Relaxed structures from a DFT study of an adatom of Bi on free-standing monolayer 2H-WSe2

They can include metastable forms and reference structures, such as a clean host or a free molecule. Learned potentials proposed many of the starting structures, and made any amorphous part.

A slab (BiSe72W36, charge +2, net moment 1 μB), relaxed in r2SCAN+rVV10:
109
Lattice="19.7951 0 0 -9.8975 17.143 0 0 0 19" pbc="T T F"
Se 9.901 1.905 6.741
Se 13.197 1.908 6.748
Se 8.253 4.764 6.739
Se 11.55 4.764 6.741
Se 6.601 7.62 6.741
Se 9.901 7.619 6.741
Se 13.197 7.619 6.747
Se 1.648 10.473 6.747
Se 4.951 10.477 6.745
Se 8.251 10.474 6.748
Se -0.003 13.332 6.747
Se 3.301 13.334 6.746
Se 1.652 16.191 6.744
Se -0.003 1.908 6.821
Se 3.309 1.91 6.762
Se 6.603 1.907 6.751
Se 16.492 1.911 6.762
Se -1.657 4.751 6.775
Se 1.653 4.758 6.773
Se 4.954 4.763 6.751
Se 14.847 4.762 6.757
Se -3.301 7.616 6.756
Se -0.003 7.606 6.764
Se 3.3 7.617 6.75
Se -4.951 10.475 6.756
Se -1.654 10.473 6.753
Se 11.548 10.476 6.757
Se -6.61 13.331 6.775
Se -3.311 13.336 6.764
Se 6.606 13.335 6.758
Se 9.901 13.325 6.762
Se -8.246 16.185 6.822
Se -4.95 16.194 6.772
Se -1.65 16.191 6.75
Se 4.955 16.195 6.758
Se 8.253 16.193 6.773
W 6.607 0.004 8.426
W 9.901 0.003 8.411
W 13.194 0.004 8.416
W 16.495 0.011 8.435
W 4.969 2.868 8.427
W 8.256 2.862 8.411
W 11.546 2.861 8.41
W 14.834 2.859 8.428
W 0 5.704 8.441
W 3.308 5.718 8.426
W 6.607 5.718 8.411
W 9.9 5.715 8.408
W 13.193 5.716 8.416
W 16.489 5.719 8.432
W -1.654 8.57 8.423
W 1.652 8.571 8.418
W 4.953 8.572 8.411
W 8.251 8.567 8.41
W 11.547 8.566 8.416
W 14.842 8.568 8.421
W -3.302 11.425 8.423
W -0.001 11.427 8.415
W 3.3 11.428 8.411
W 6.601 11.423 8.416
W 9.893 11.416 8.429
W 13.198 11.419 8.432
W -4.957 14.29 8.441
W -1.648 14.287 8.418
W 1.65 14.286 8.411
W 4.948 14.284 8.419
W 8.258 14.279 8.435
W 3.333 0.036 8.452
W 1.698 2.867 8.452
W 18.096 2.864 8.457
W 11.529 14.237 8.457
W 9.871 17.128 8.457
Se 3.344 1.93 10.122
Se 6.624 1.914 10.088
Se 9.902 1.907 10.078
Se 13.178 1.905 10.085
Se 16.454 1.906 10.114
Se 0.024 1.951 10.093
Se -1.669 4.785 10.109
Se 1.669 4.789 10.107
Se 4.97 4.778 10.088
Se 8.256 4.766 10.077
Se 11.542 4.763 10.079
Se 14.83 4.768 10.092
Se -3.305 7.628 10.092
Se 0.001 7.626 10.091
Se 3.308 7.63 10.084
Se 6.603 7.62 10.078
Se 9.897 7.613 10.079
Se 13.192 7.616 10.086
Se -4.944 10.465 10.092
Se -1.646 10.477 10.087
Se 1.651 10.479 10.081
Se 4.947 10.474 10.079
Se 8.239 10.459 10.086
Se 11.545 10.458 10.092
Se -6.587 13.304 10.109
Se -3.292 13.33 10.09
Se 0.003 13.332 10.081
Se 3.295 13.33 10.08
Se 6.589 13.321 10.087
Se 9.878 13.295 10.115
Se -8.195 16.187 10.091
Se -4.915 16.193 10.107
Se -1.635 16.191 10.084
Se 1.648 16.189 10.079
Se 4.934 16.188 10.086
Se 8.212 16.17 10.111
Bi 0.715 0.407 12.261

A slab (BiSe72W36, charge +2, net moment 1 μB), relaxed in r2SCAN+rVV10:
109
Lattice="19.7951 0 0 -9.8975 17.143 0 0 0 19" pbc="T T F"
Se -0.001 1.903 6.515
Se 3.304 1.905 6.508
Se 6.598 1.904 6.503
Se 9.897 1.908 6.501
Se 13.199 1.905 6.503
Se 16.493 1.904 6.507
Se -1.647 4.761 6.505
Se 1.649 4.759 6.504
Se 4.948 4.764 6.504
Se 8.251 4.761 6.503
Se 11.545 4.76 6.504
Se 14.845 4.764 6.504
Se -3.302 7.618 6.504
Se -0.001 7.622 6.503
Se 3.303 7.619 6.504
Se 6.599 7.616 6.508
Se 9.897 7.621 6.51
Se 13.198 7.618 6.508
Se -4.953 10.481 6.511
Se -1.648 10.478 6.505
Se 1.65 10.476 6.505
Se 4.952 10.481 6.512
Se 8.248 10.47 6.51
Se 11.549 10.468 6.511
Se -6.589 13.335 6.511
Se -3.299 13.334 6.506
Se -0.001 13.337 6.503
Se 3.301 13.335 6.506
Se 6.591 13.333 6.511
Se -8.245 16.195 6.509
Se -4.949 16.194 6.511
Se -1.647 16.192 6.504
Se 1.648 16.19 6.503
Se 4.948 16.194 6.512
Se 8.246 16.197 6.51
Se 9.897 13.336 6.556
W 3.298 0.005 8.18
W 6.604 0.001 8.173
W 9.899 0.005 8.17
W 13.19 0.003 8.173
W 16.497 0.004 8.18
W 1.655 2.857 8.175
W 4.954 2.861 8.172
W 8.246 2.856 8.17
W 11.549 2.854 8.17
W 14.845 2.861 8.172
W 18.138 2.858 8.175
W -3.297 5.712 8.171
W 0.002 5.718 8.171
W 3.296 5.714 8.171
W 6.601 5.709 8.172
W 9.899 5.715 8.173
W 13.194 5.711 8.172
W -4.947 8.574 8.174
W -1.653 8.571 8.17
W 1.653 8.569 8.17
W 4.95 8.573 8.174
W 8.244 8.567 8.18
W 11.551 8.565 8.18
W -3.296 11.429 8.174
W 0.001 11.434 8.171
W 3.295 11.432 8.174
W 6.605 11.428 8.183
W 9.898 11.384 8.185
W 13.191 11.43 8.183
W -8.206 14.31 8.185
W -4.94 14.289 8.18
W -1.651 14.287 8.172
W 1.651 14.285 8.172
W 4.943 14.287 8.18
W 8.205 14.311 8.185
W -9.896 17.139 8.184
Se -0.001 1.913 9.841
Se 3.307 1.913 9.843
Se 6.6 1.906 9.84
Se 9.897 1.908 9.838
Se 13.196 1.907 9.84
Se 16.49 1.912 9.844
Se -1.647 4.765 9.839
Se 1.649 4.764 9.84
Se 4.948 4.765 9.839
Se 8.25 4.759 9.839
Se 11.546 4.757 9.839
Se 14.846 4.765 9.839
Se -3.298 7.617 9.839
Se -0.001 7.622 9.837
Se 3.3 7.618 9.84
Se 6.593 7.61 9.841
Se 9.897 7.612 9.845
Se 13.204 7.611 9.842
Se -4.944 10.476 9.843
Se -1.645 10.476 9.838
Se 1.646 10.474 9.838
Se 4.943 10.476 9.842
Se -3.29 13.332 9.843
Se -0.001 13.336 9.839
Se 3.292 13.334 9.844
Se 9.897 13.336 9.773
Se -4.941 16.198 9.843
Se -1.644 16.192 9.839
Se 1.645 16.191 9.839
Se 4.94 16.198 9.843
Se 8.24 10.46 9.856
Se 11.557 10.458 9.855
Se -6.577 13.333 9.854
Se 6.578 13.331 9.854
Se -8.24 16.207 9.857
Se 8.241 16.208 9.856
Bi 9.888 13.348 12.498

A slab (BiSe72W36, net moment 1 μB), relaxed in r2SCAN+rVV10:
109
Lattice="19.7951 0 0 -9.8975 17.143 0 0 0 19" pbc="T T F"
Se 0.005 1.915 6.54
Se 16.492 1.917 6.535
Se 6.594 13.327 6.545
Se 9.904 13.328 6.543
Se -8.237 16.186 6.534
Se 4.936 16.186 6.531
Se 3.3 1.904 6.553
Se 6.599 1.904 6.552
Se 9.897 1.904 6.551
Se 13.196 1.905 6.551
Se -1.649 4.761 6.556
Se 1.651 4.765 6.552
Se 4.949 4.762 6.552
Se 8.248 4.762 6.553
Se 11.547 4.762 6.552
Se 14.846 4.765 6.552
Se -3.298 7.62 6.555
Se 0 7.62 6.556
Se 3.299 7.619 6.556
Se 6.599 7.618 6.553
Se 9.898 7.618 6.553
Se 13.198 7.619 6.555
Se -4.948 10.476 6.556
Se -1.649 10.476 6.558
Se 1.65 10.476 6.556
Se 4.947 10.473 6.553
Se 8.249 10.477 6.556
Se 11.55 10.473 6.553
Se -6.6 13.333 6.558
Se -3.299 13.332 6.555
Se 0 13.332 6.555
Se 3.301 13.332 6.558
Se -4.945 16.189 6.551
Se -1.649 16.189 6.554
Se 1.647 16.189 6.551
Se 8.249 16.188 6.572
W 0.041 0.014 8.202
W 6.599 0 8.218
W 9.898 0.001 8.217
W 16.455 0.018 8.194
W 18.144 2.846 8.213
W 1.648 2.86 8.216
W 4.951 2.857 8.217
W 8.248 2.856 8.217
W 11.546 2.857 8.216
W 14.849 2.858 8.214
W -3.301 5.714 8.219
W 0.003 5.714 8.22
W 3.301 5.713 8.219
W 6.598 5.714 8.218
W 9.898 5.714 8.218
W 13.196 5.713 8.218
W -4.947 8.571 8.221
W -1.649 8.57 8.222
W 1.649 8.571 8.221
W 4.95 8.57 8.219
W 8.249 8.569 8.218
W 11.547 8.571 8.219
W -3.3 11.429 8.222
W 0.001 11.429 8.222
W 3.301 11.425 8.22
W 6.593 11.429 8.217
W 9.904 11.431 8.217
W 13.196 11.426 8.22
W 8.251 14.249 8.214
W -4.947 14.287 8.219
W -1.649 14.284 8.22
W 1.649 14.287 8.219
W 4.956 14.295 8.216
W 11.54 14.294 8.218
W -6.6 17.136 8.214
W 3.302 17.137 8.213
Se 8.247 16.195 9.822
Se 0.004 1.903 9.883
Se 3.299 1.903 9.878
Se 6.599 1.905 9.883
Se 9.898 1.905 9.882
Se 13.198 1.903 9.878
Se 16.492 1.899 9.882
Se -1.65 4.754 9.879
Se 1.651 4.761 9.884
Se 4.95 4.76 9.883
Se 8.249 4.761 9.882
Se 11.547 4.76 9.883
Se 14.846 4.76 9.883
Se -3.299 7.617 9.886
Se 0 7.617 9.887
Se 3.3 7.618 9.884
Se 6.6 7.618 9.884
Se 9.898 7.618 9.884
Se 13.197 7.618 9.884
Se -4.949 10.476 9.887
Se -1.649 10.476 9.886
Se 1.651 10.476 9.887
Se 4.949 10.474 9.886
Se 8.249 10.477 9.88
Se 11.548 10.474 9.886
Se -6.602 13.337 9.882
Se -3.3 13.334 9.886
Se 0.001 13.334 9.886
Se 3.304 13.337 9.881
Se 6.597 13.329 9.888
Se 9.9 13.33 9.89
Se -8.249 16.194 9.889
Se -4.949 16.192 9.883
Se -1.649 16.191 9.883
Se 1.651 16.192 9.882
Se 4.953 16.196 9.886
Bi 8.246 16.144 12.469

A slab (BiSe72W36, charge +1, net moment 2 μB), relaxed in r2SCAN+rVV10:
109
Lattice="19.7951 0 0 -9.8975 17.143 0 0 0 19" pbc="T T F"
Se 0.001 1.903 6.538
Se 3.303 1.907 6.532
Se 6.6 1.905 6.529
Se 9.898 1.905 6.528
Se 13.196 1.905 6.529
Se 16.494 1.907 6.532
Se -1.649 4.761 6.531
Se 1.65 4.761 6.53
Se 4.95 4.762 6.53
Se 8.249 4.761 6.529
Se 11.547 4.761 6.529
Se 14.846 4.762 6.53
Se -3.299 7.619 6.531
Se 0 7.619 6.53
Se 3.3 7.619 6.53
Se 6.598 7.615 6.532
Se 9.898 7.616 6.535
Se 13.198 7.616 6.532
Se -4.95 10.477 6.538
Se -1.65 10.477 6.53
Se 1.65 10.477 6.53
Se 4.951 10.477 6.537
Se 8.243 10.466 6.53
Se 11.553 10.467 6.53
Se -6.587 13.334 6.53
Se -3.295 13.335 6.532
Se 0 13.334 6.53
Se 3.296 13.335 6.531
Se 6.588 13.334 6.529
Se -8.241 16.2 6.53
Se -4.946 16.192 6.536
Se -1.648 16.192 6.529
Se 1.649 16.192 6.529
Se 4.947 16.192 6.535
Se 8.243 16.2 6.53
Se 9.898 13.334 6.572
W 3.302 0.007 8.202
W 6.603 0.003 8.197
W 9.898 0.001 8.195
W 13.193 0.003 8.197
W 16.494 0.007 8.202
W 1.653 2.858 8.199
W 4.953 2.858 8.197
W 8.249 2.857 8.195
W 11.547 2.857 8.195
W 14.844 2.858 8.197
W 18.143 2.858 8.199
W -3.299 5.714 8.196
W 0 5.714 8.196
W 3.3 5.714 8.196
W 6.6 5.711 8.197
W 9.898 5.71 8.197
W 13.196 5.711 8.197
W -1.65 8.572 8.196
W 1.651 8.572 8.196
W 4.95 8.568 8.198
W 8.244 8.566 8.202
W 11.552 8.566 8.202
W 14.846 8.568 8.199
W -3.296 11.431 8.199
W 0.001 11.429 8.196
W 3.297 11.431 8.198
W 6.603 11.431 8.203
W 9.898 11.378 8.2
W 13.193 11.431 8.204
W -8.203 14.311 8.2
W -4.941 14.285 8.202
W -1.647 14.289 8.196
W 1.648 14.289 8.196
W 4.942 14.285 8.201
W 8.205 14.311 8.2
W 9.898 17.138 8.203
Se 9.898 13.334 9.771
Se 0.001 1.909 9.863
Se 3.305 1.913 9.865
Se 6.602 1.907 9.863
Se 9.898 1.905 9.861
Se 13.194 1.907 9.863
Se 16.491 1.913 9.865
Se -1.649 4.764 9.863
Se 1.65 4.764 9.863
Se 4.95 4.762 9.862
Se 8.248 4.758 9.863
Se 11.548 4.758 9.863
Se 14.847 4.762 9.862
Se -3.297 7.618 9.863
Se 0.001 7.619 9.861
Se 3.298 7.618 9.862
Se 6.594 7.611 9.865
Se 9.898 7.61 9.864
Se 13.202 7.611 9.865
Se -4.945 10.474 9.863
Se -1.647 10.476 9.863
Se 1.648 10.476 9.862
Se 4.946 10.474 9.862
Se 8.239 10.461 9.873
Se 11.557 10.461 9.873
Se -6.58 13.333 9.873
Se -3.289 13.334 9.865
Se 0.001 13.334 9.862
Se 3.29 13.334 9.865
Se 6.581 13.333 9.873
Se -8.239 16.207 9.873
Se -4.94 16.195 9.864
Se -1.646 16.192 9.863
Se 1.647 16.192 9.862
Se 4.941 16.195 9.864
Se 8.24 16.206 9.873
Bi 9.899 13.334 12.472

A slab (BiSe72W36, charge +1, net moment 2 μB), relaxed in HSE06:
109
Lattice="19.7233 0 0 -9.8616 17.0809 0 0 0 19" pbc="T T F"
Se 0 1.895 6.529
Se 3.29 1.899 6.523
Se 6.576 1.898 6.519
Se 9.862 1.898 6.518
Se 13.148 1.898 6.519
Se 16.434 1.899 6.523
Se -1.644 4.744 6.52
Se 1.644 4.744 6.52
Se 4.932 4.744 6.519
Se 8.219 4.744 6.519
Se 11.505 4.744 6.518
Se 14.792 4.744 6.519
Se -3.288 7.592 6.52
Se 0 7.592 6.519
Se 3.288 7.592 6.52
Se 6.575 7.589 6.523
Se 9.862 7.59 6.527
Se 13.149 7.589 6.523
Se -4.934 10.44 6.529
Se -1.644 10.439 6.52
Se 1.644 10.439 6.52
Se 4.934 10.44 6.529
Se 8.215 10.431 6.527
Se 11.508 10.431 6.527
Se -6.566 13.287 6.527
Se -3.285 13.286 6.523
Se 0 13.286 6.52
Se 3.285 13.286 6.523
Se 6.566 13.286 6.526
Se -8.213 16.138 6.527
Se -4.93 16.133 6.527
Se -1.643 16.133 6.519
Se 1.643 16.133 6.519
Se 4.93 16.133 6.527
Se 8.213 16.138 6.527
Se 9.862 13.285 6.572
W 3.29 0.007 8.191
W 6.579 0.002 8.184
W 9.862 0.001 8.181
W 13.145 0.002 8.184
W 16.433 0.007 8.191
W 1.647 2.848 8.186
W 4.934 2.847 8.183
W 8.219 2.846 8.181
W 11.505 2.847 8.181
W 14.79 2.847 8.183
W 18.077 2.848 8.186
W -3.287 5.694 8.182
W 0 5.693 8.181
W 3.288 5.694 8.182
W 6.576 5.691 8.183
W 9.862 5.689 8.184
W 13.148 5.691 8.183
W -4.931 8.537 8.185
W -1.644 8.541 8.181
W 1.644 8.541 8.182
W 4.931 8.537 8.186
W 8.214 8.534 8.191
W 11.51 8.535 8.191
W 9.862 11.341 8.197
W -3.284 11.389 8.186
W 0 11.388 8.182
W 3.285 11.389 8.186
W 6.578 11.389 8.194
W 13.145 11.389 8.195
W -4.923 14.233 8.191
W -1.641 14.236 8.183
W 1.642 14.236 8.183
W 4.924 14.233 8.191
W -8.178 14.258 8.197
W 8.178 14.257 8.197
W 9.862 17.077 8.194
Se 0 1.905 9.848
Se 3.293 1.908 9.849
Se 6.578 1.9 9.845
Se 9.862 1.898 9.843
Se 13.146 1.9 9.845
Se 16.431 1.908 9.849
Se -1.644 4.748 9.845
Se 1.644 4.748 9.845
Se 4.931 4.745 9.845
Se 8.218 4.741 9.845
Se 11.506 4.741 9.845
Se 14.793 4.745 9.844
Se -3.285 7.59 9.845
Se 0 7.591 9.843
Se 3.285 7.59 9.845
Se 6.569 7.582 9.849
Se 9.862 7.581 9.849
Se 13.155 7.582 9.849
Se -4.925 10.435 9.848
Se -1.641 10.437 9.845
Se 1.641 10.437 9.845
Se 4.925 10.435 9.848
Se -3.276 13.285 9.849
Se 0 13.285 9.845
Se 3.276 13.285 9.849
Se 9.862 13.285 9.775
Se -4.921 16.137 9.849
Se -1.64 16.134 9.845
Se 1.64 16.134 9.845
Se 4.922 16.137 9.849
Se 8.206 10.42 9.861
Se 11.517 10.42 9.86
Se -6.552 13.284 9.86
Se 6.553 13.284 9.861
Se -8.208 16.152 9.861
Se 8.208 16.151 9.861
Bi 9.86 13.276 12.482

A slab (BiSe72W36, charge +2, net moment 1 μB), relaxed in HSE06:
109
Lattice="19.7233 0 0 -9.8616 17.0809 0 0 0 19" pbc="T T F"
Se 0 1.893 6.505
Se 3.291 1.895 6.496
Se 6.573 1.896 6.49
Se 9.862 1.9 6.488
Se 13.151 1.896 6.49
Se 16.433 1.895 6.496
Se -1.641 4.741 6.491
Se 1.642 4.741 6.492
Se 4.932 4.746 6.491
Se 8.221 4.743 6.491
Se 11.502 4.744 6.49
Se 14.792 4.746 6.49
Se -3.291 7.59 6.49
Se 0 7.593 6.489
Se 3.292 7.591 6.491
Se 6.575 7.59 6.498
Se 9.861 7.595 6.499
Se 13.149 7.59 6.497
Se -4.936 10.443 6.502
Se -1.643 10.438 6.492
Se 1.644 10.438 6.493
Se 4.937 10.443 6.502
Se 8.22 10.433 6.506
Se 11.504 10.433 6.505
Se -6.569 13.286 6.507
Se -3.29 13.285 6.495
Se 0 13.288 6.49
Se 3.29 13.285 6.495
Se 6.57 13.285 6.506
Se -8.217 16.132 6.505
Se -4.932 16.133 6.502
Se -1.642 16.131 6.491
Se 1.643 16.131 6.491
Se 4.932 16.133 6.502
Se 8.217 16.133 6.505
Se 9.862 13.287 6.555
W 3.285 0.004 8.168
W 6.58 0.001 8.157
W 9.862 0.004 8.153
W 13.143 0.001 8.157
W 16.438 0.003 8.168
W 1.65 2.846 8.16
W 8.216 2.844 8.153
W 11.507 2.844 8.153
W 18.073 2.847 8.16
W 4.934 2.85 8.156
W 14.79 2.85 8.156
W -3.284 5.692 8.154
W 0 5.696 8.154
W 3.285 5.692 8.155
W 6.578 5.688 8.156
W 9.862 5.694 8.157
W 13.146 5.688 8.155
W -4.929 8.541 8.159
W -1.647 8.537 8.153
W 1.647 8.537 8.154
W 4.931 8.542 8.16
W 8.214 8.534 8.168
W 11.509 8.534 8.167
W 9.862 11.346 8.182
W -3.284 11.388 8.159
W 0 11.392 8.154
W 3.285 11.389 8.16
W 6.58 11.386 8.174
W 13.143 11.386 8.173
W -4.923 14.235 8.167
W -1.645 14.232 8.156
W 1.645 14.232 8.156
W 4.923 14.235 8.168
W -8.18 14.256 8.182
W 8.179 14.255 8.181
W 9.862 17.076 8.174
Se 0 1.908 9.824
Se 3.295 1.906 9.825
Se 6.576 1.899 9.82
Se 9.862 1.9 9.817
Se 13.148 1.899 9.82
Se 16.428 1.907 9.825
Se -1.641 4.747 9.819
Se 1.642 4.747 9.82
Se 4.931 4.747 9.819
Se 8.22 4.739 9.819
Se 11.504 4.739 9.819
Se 14.793 4.747 9.818
Se -3.286 7.588 9.819
Se 0 7.593 9.817
Se 3.286 7.588 9.82
Se 6.567 7.58 9.824
Se 9.863 7.582 9.828
Se 13.157 7.581 9.822
Se -4.923 10.435 9.825
Se -1.638 10.435 9.818
Se 1.639 10.435 9.818
Se 4.924 10.436 9.826
Se 8.207 10.418 9.843
Se 11.517 10.416 9.841
Se -6.55 13.282 9.84
Se -3.277 13.283 9.826
Se 0 13.287 9.819
Se 3.278 13.283 9.826
Se 6.55 13.283 9.841
Se 9.861 13.286 9.776
Se -4.921 16.139 9.825
Se -1.638 16.132 9.819
Se 1.638 16.132 9.819
Se 4.921 16.139 9.826
Se -8.209 16.152 9.843
Se 8.209 16.151 9.844
Bi 9.864 13.284 12.512

A slab (BiSe72W36, charge -1), relaxed in r2SCAN+rVV10:
109
Lattice="19.7951 0 0 -9.8975 17.143 0 0 0 19" pbc="T T F"
Se 0 1.901 6.593
Se 3.298 1.908 6.584
Se 6.597 1.905 6.585
Se 9.898 1.905 6.587
Se 13.198 1.905 6.586
Se 16.497 1.908 6.585
Se -1.648 4.763 6.591
Se 1.648 4.763 6.591
Se 4.947 4.763 6.591
Se 8.247 4.763 6.586
Se 11.548 4.762 6.586
Se 14.848 4.763 6.591
Se -3.297 7.62 6.591
Se 0 7.619 6.596
Se 3.298 7.62 6.592
Se 6.595 7.618 6.585
Se 9.897 7.624 6.586
Se 13.2 7.618 6.585
Se -4.952 10.478 6.592
Se -1.649 10.474 6.591
Se 1.65 10.474 6.592
Se 4.952 10.478 6.594
Se 8.237 10.468 6.555
Se 11.558 10.468 6.554
Se -6.586 13.328 6.554
Se -3.296 13.331 6.584
Se 0 13.331 6.591
Se 3.297 13.331 6.585
Se 6.586 13.327 6.555
Se 9.897 13.333 6.589
Se -8.247 16.204 6.554
Se -4.952 16.188 6.585
Se -1.649 16.189 6.585
Se 1.65 16.189 6.586
Se 4.953 16.188 6.586
Se 8.247 16.203 6.554
W 3.285 -0.001 8.242
W 6.599 0 8.247
W 13.197 0 8.248
W 16.511 -0.001 8.243
W 9.898 5.714 8.248
W 8.242 8.585 8.243
W 11.554 8.584 8.243
W 6.621 11.441 8.243
W 9.898 11.383 8.217
W 13.175 11.441 8.241
W -8.208 14.309 8.216
W -4.957 14.274 8.242
W 4.957 14.273 8.243
W 8.208 14.308 8.217
W 9.898 17.117 8.241
W 1.653 2.857 8.253
W 4.948 2.855 8.251
W 8.247 2.858 8.25
W 11.549 2.858 8.251
W 14.847 2.855 8.252
W 18.142 2.857 8.253
W -3.297 5.715 8.256
W 0 5.712 8.258
W 3.297 5.716 8.257
W 6.6 5.716 8.252
W 13.195 5.716 8.252
W -1.651 8.572 8.258
W 1.651 8.572 8.259
W 4.951 8.569 8.254
W 14.845 8.568 8.253
W -3.297 11.431 8.253
W 0 11.426 8.257
W 3.298 11.431 8.254
W -1.652 14.286 8.252
W 1.652 14.286 8.252
W 0 17.141 8.251
Se 0 1.886 9.908
Se 3.297 1.897 9.915
Se 6.597 1.902 9.915
Se 9.898 1.904 9.915
Se 13.198 1.902 9.915
Se 16.498 1.897 9.916
Se -1.65 4.758 9.922
Se 1.65 4.758 9.922
Se 4.951 4.76 9.916
Se 8.25 4.764 9.915
Se 11.545 4.764 9.915
Se 14.845 4.761 9.916
Se -3.303 7.621 9.922
Se 0 7.619 9.922
Se 3.303 7.621 9.922
Se 6.605 7.624 9.916
Se 9.898 7.629 9.906
Se 13.191 7.624 9.915
Se -4.965 10.485 9.908
Se -1.653 10.478 9.922
Se 1.653 10.478 9.922
Se 4.965 10.485 9.909
Se 8.265 10.49 9.92
Se 11.531 10.49 9.919
Se -6.618 13.341 9.919
Se -3.307 13.336 9.915
Se 0 13.335 9.917
Se 3.307 13.336 9.916
Se 6.619 13.341 9.92
Se 9.898 13.333 9.875
Se -8.251 16.169 9.919
Se -4.957 16.185 9.905
Se -1.652 16.191 9.915
Se 1.652 16.191 9.915
Se 4.958 16.185 9.906
Se 8.252 16.169 9.92
Bi 9.903 13.336 12.446

A slab (BiSe72W36, charge -1, net moment 2 μB), relaxed in r2SCAN+rVV10:
109
Lattice="19.7951 0 0 -9.8975 17.143 0 0 0 19" pbc="T T F"
Se 0.003 1.899 6.402
Se 3.297 1.899 6.402
Se 6.597 1.906 6.396
Se 9.898 1.905 6.394
Se 13.196 1.905 6.394
Se 16.498 1.906 6.396
Se -1.649 4.763 6.401
Se 1.65 4.763 6.4
Se 4.948 4.763 6.4
Se 8.246 4.763 6.397
Se 11.547 4.763 6.397
Se 14.848 4.764 6.397
Se -3.303 7.625 6.405
Se 0 7.619 6.401
Se 3.299 7.619 6.4
Se 6.603 7.625 6.403
Se 9.901 7.621 6.397
Se 13.194 7.621 6.398
Se -4.958 10.481 6.412
Se -1.656 10.476 6.405
Se 1.649 10.475 6.401
Se 4.956 10.477 6.403
Se 8.258 10.482 6.41
Se 11.548 10.492 6.4
Se -6.612 13.324 6.4
Se -3.302 13.334 6.397
Se 0 13.33 6.397
Se 3.299 13.331 6.396
Se 6.602 13.334 6.396
Se 9.912 13.325 6.399
Se -8.248 16.179 6.409
Se -4.949 16.187 6.396
Se -1.65 16.19 6.396
Se 1.649 16.19 6.394
Se 4.949 16.19 6.395
Se 8.249 16.187 6.395
W 6.599 0.001 8.06
W 9.898 0 8.059
W 13.196 0 8.058
W 16.496 0.001 8.059
W -1.648 2.856 8.063
W 1.65 2.859 8.065
W 4.948 2.856 8.063
W 8.249 2.857 8.061
W 11.547 2.856 8.059
W 14.845 2.857 8.061
W -3.299 5.716 8.065
W 0.001 5.715 8.066
W 3.298 5.715 8.065
W 6.599 5.716 8.064
W 9.896 5.713 8.061
W 13.198 5.713 8.061
W -1.648 8.57 8.068
W 1.65 8.57 8.066
W 4.947 8.571 8.067
W 8.257 8.572 8.068
W 11.547 8.582 8.054
W 14.838 8.571 8.069
W -3.303 11.436 8.069
W -0.001 11.428 8.065
W 3.301 11.428 8.064
W 6.603 11.436 8.067
W 9.912 11.436 8.086
W 13.183 11.436 8.086
W -4.957 14.281 8.053
W -1.648 14.285 8.06
W 1.65 14.287 8.06
W 4.948 14.285 8.059
W 8.257 14.281 8.052
W 11.547 14.27 8.085
W -6.594 17.135 8.066
W 9.893 17.136 8.066
Se 0 1.9 9.728
Se 3.3 1.9 9.728
Se 6.599 1.903 9.726
Se 9.899 1.903 9.726
Se 13.195 1.903 9.726
Se 16.496 1.903 9.726
Se -1.65 4.761 9.728
Se 1.65 4.763 9.732
Se 4.95 4.761 9.728
Se 8.249 4.762 9.727
Se 11.547 4.761 9.724
Se 14.845 4.761 9.728
Se -3.303 7.62 9.731
Se 0.002 7.618 9.733
Se 3.299 7.618 9.733
Se 6.603 7.621 9.729
Se 9.907 7.619 9.73
Se 13.187 7.619 9.73
Se -4.949 10.476 9.741
Se -1.653 10.479 9.73
Se 1.65 10.477 9.728
Se 4.953 10.479 9.729
Se 8.248 10.477 9.739
Se -3.304 13.341 9.729
Se -0.001 13.334 9.727
Se 3.3 13.334 9.726
Se 6.604 13.341 9.728
Se -8.248 16.191 9.738
Se -4.945 16.183 9.729
Se -1.649 16.191 9.723
Se 1.65 16.193 9.725
Se 4.949 16.191 9.722
Se 8.244 16.183 9.727
Se 11.547 10.493 9.77
Se -6.611 13.326 9.768
Se 9.91 13.326 9.768
Bi 11.547 12.367 12.606
